Relaxed crystal structures

Li9NSe3 (Pm-3m), relaxed in r2SCAN:
{"group": "Pm-3m", "cell": {"a": 5.699}, "sites": [["Li", "1a", 0, 0, 0], ["Li", "8g", 0.2883, 0.2883, 0.2883], ["N", "1b", 0.5, 0.5, 0.5], ["Se", "3d", 0.5, 0, 0]]}

Zr2N2Se (P63/mmc), relaxed in r2SCAN:
{"group": "P6_3/mmc", "cell": {"a": 3.653, "c": 13.258}, "sites": [["Zr", "4f", "1/3", "2/3", 0.0982], ["N", "4f", "1/3", "2/3", 0.9342], ["Se", "2b", 0, 0, 0.25]]}

Zr2N2Se (P-3m1), relaxed in r2SCAN:
{"group": "P-3m1", "cell": {"a": 3.649, "c": 6.656}, "sites": [["Zr", "2d", "1/3", "2/3", 0.1955], ["N", "2d", "1/3", "2/3", 0.8693], ["Se", "1b", 0, 0, 0.5]]}

PaNSe (P4/nmm), relaxed in r2SCAN:
{"group": "P4/nmm", "origin": 2, "cell": {"a": 3.89, "c": 7.035}, "sites": [["Pa", "2c", 0.25, 0.25, 0.1723], ["N", "2a", 0.75, 0.25, 0], ["Se", "2c", 0.25, 0.25, 0.633]]}

Ba4N2Se (Cmcm), relaxed in r2SCAN:
{"group": "Cmcm", "cell": {"a": 4.29, "b": 13.768, "c": 13.6}, "sites": [["Ba", "4c", 0, 0.0767, 0.25], ["Ba", "4b", 0, 0.5, 0], ["Ba", "8f", 0, 0.2291, 0.6045], ["N", "8f", 0, 0.1429, 0.0626], ["Se", "4c", 0, 0.4053, 0.25]]}

Ba4N2Se (P2/m), relaxed in r2SCAN:
{"group": "P2/m", "cell": {"a": 6.756, "b": 4.233, "c": 8.205, "beta": 107.11}, "sites": [["N", "1a", 0, 0, 0], ["N", "1e", 0.5, 0.5, 0], ["Ba", "2m", 0.7344, 0, 0.1818], ["Ba", "2n", 0.2432, 0.5, 0.1979], ["Se", "1g", 0.5, 0, 0.5]]}

Zr5N4Se4 (P2/m), relaxed in r2SCAN:
{"group": "P2/m", "cell": {"a": 6.324, "b": 3.7, "c": 10.175, "beta": 104.01}, "sites": [["Zr", "2m", 0.7178, 0, 0.1245], ["Zr", "2n", 0.2165, 0.5, 0.1371], ["Zr", "1g", 0.5, 0, 0.5], ["N", "2m", 0.3718, 0, 0.0914], ["N", "2n", 0.8615, 0.5, 0.0844], ["Se", "2m", 0.1165, 0, 0.3283], ["Se", "2n", 0.634, 0.5, 0.3475]]}

TaNSe (P213), relaxed in r2SCAN:
{"group": "P2_13", "cell": {"a": 5.676}, "sites": [["Ta", "4a", 0.0776, 0.0776, 0.0776], ["Se", "4a", 0.3389, 0.3389, 0.3389], ["N", "4a", 0.6479, 0.6479, 0.6479]]}

Sr4N2Se (Cmcm), relaxed in r2SCAN:
{"group": "Cmcm", "cell": {"a": 3.988, "b": 13.073, "c": 12.946}, "sites": [["Sr", "4c", 0, 0.0638, 0.25], ["Sr", "4b", 0, 0.5, 0], ["Sr", "8f", 0, 0.2349, 0.6028], ["N", "8f", 0, 0.1384, 0.0677], ["Se", "4c", 0, 0.3918, 0.25]]}
